Relaxed structures: AlAs/In0.3125Al0.6875As on In0.4375Al0.5625P(001)

Each layer is strained to the substrate's lattice, and an alloy is one quasirandom cell.

Bulk In0.3125Al0.6875As, strained in its (001) plane (11 Al, 16 As and 5 In atoms), relaxed in r2SCAN+rVV10:
32
Lattice="7.9875 0 0 0 7.9875 0 0 0 11.8749" pbc="T T T"
In 0.011 4.028 0.745
Al 3.985 4.028 0.741
In 0.015 7.95 0.742
In 3.983 7.955 0.739
As 5.892 4.106 2.242
As 2.095 3.995 2.319
As 5.994 7.883 2.338
As 1.998 0.004 2.414
Al 2.01 2.018 3.792
In 5.979 2.023 3.787
Al 2.011 5.973 3.786
Al 5.979 5.969 3.784
As 4.007 5.987 5.219
As 7.975 5.975 5.201
As 0.095 2.006 5.312
As 3.898 2 5.33
Al 3.999 4.024 6.679
Al 7.981 4.022 6.681
Al 3.999 7.956 6.677
Al 7.981 7.954 6.679
As 5.976 0 8.138
As 5.987 3.993 8.121
As 1.999 4.104 8.05
As 2.007 7.879 8.068
In 2.02 2.009 9.57
Al 5.967 2.009 9.576
Al 2.016 5.978 9.572
Al 5.97 5.977 9.571
As 0.011 5.989 10.927
As 7.891 1.994 11.04
As 3.98 5.892 11.023
As 4.089 2.095 11.135

A superlattice of the two layers (39 Al, 48 As and 9 In atoms), relaxed in r2SCAN:
96
Lattice="7.9875 0 0 0 7.9875 0 0 0 34.8554" pbc="T T T"
Al 0.022 4.009 0.731
Al 3.974 4.01 0.743
Al 0.021 7.969 0.689
Al 3.975 7.971 0.729
As 5.995 3.995 2.124
As 1.988 7.969 2.15
As 6.002 7.986 2.105
As 1.994 4.012 2.171
Al 1.994 1.993 3.55
Al 5.994 1.993 3.534
Al 5.994 5.995 3.538
Al 1.994 5.995 3.583
As 3.999 1.994 4.956
As 7.984 1.996 4.96
As 4.005 5.993 4.969
As 7.976 5.992 4.973
Al 3.998 0.003 6.379
Al 7.984 0.003 6.379
Al 3.998 3.991 6.378
Al 7.984 3.991 6.378
As 1.996 0 7.788
As 5.992 0.001 7.793
As 1.995 3.993 7.792
As 5.993 3.992 7.797
Al 1.993 1.994 9.205
Al 5.994 1.994 9.205
Al 1.993 5.994 9.206
Al 5.994 5.994 9.206
As 3.996 1.993 10.607
As 7.985 1.986 10.627
As 3.995 5.994 10.612
As 7.986 6.001 10.631
Al 3.997 0.003 12.025
Al 3.997 3.991 12.014
Al 7.983 3.991 12.027
Al 7.983 0.003 12.067
As 2.002 3.985 13.418
As 5.984 3.992 13.439
As 2.019 0.008 13.457
As 5.966 0.002 13.477
Al 2.018 5.973 14.832
Al 2.019 2.014 14.864
Al 5.966 2.014 14.881
Al 5.965 5.974 14.874
As 0.007 2 16.221
As 0.019 5.987 16.192
As 3.984 2.097 16.324
As 3.968 5.889 16.294
In 0.032 4.007 17.849
Al 3.963 4.008 17.847
In 0.037 7.974 17.837
In 3.961 7.975 17.84
As 5.893 4.087 19.316
As 2.095 3.99 19.438
As 5.995 7.898 19.408
As 1.997 0.006 19.53
Al 5.979 5.97 20.842
Al 2.009 2.016 20.9
In 5.978 2.022 20.878
Al 2.01 5.973 20.887
As 4.018 5.987 22.294
As 7.964 5.974 22.277
As 0.09 2.005 22.402
As 3.901 1.999 22.421
Al 4.003 4.027 23.756
Al 7.977 4.024 23.757
Al 4.002 7.952 23.754
Al 7.977 7.95 23.755
As 1.999 4.106 25.117
As 2.006 7.877 25.135
As 5.987 3.994 25.193
As 5.976 7.986 25.211
In 2.019 2.009 26.633
Al 5.969 2.009 26.64
Al 2.015 5.979 26.635
Al 5.972 5.978 26.634
As 0.01 5.99 27.984
As 7.889 1.993 28.102
As 3.982 5.893 28.075
As 4.093 2.094 28.193
In 0.008 4.031 29.674
Al 3.991 4.032 29.662
In 0.011 7.946 29.674
In 3.989 7.952 29.664
As 2.101 3.998 31.226
As 5.889 4.12 31.168
As 2.003 0.003 31.329
As 5.991 7.871 31.274
Al 2.017 2.023 32.688
In 5.975 2.028 32.692
Al 2.016 5.97 32.69
Al 5.974 5.967 32.733
As 0.013 5.965 34.114
As 0.103 2.017 34.19
As 3.893 2.004 34.229
As 3.983 5.984 34.153
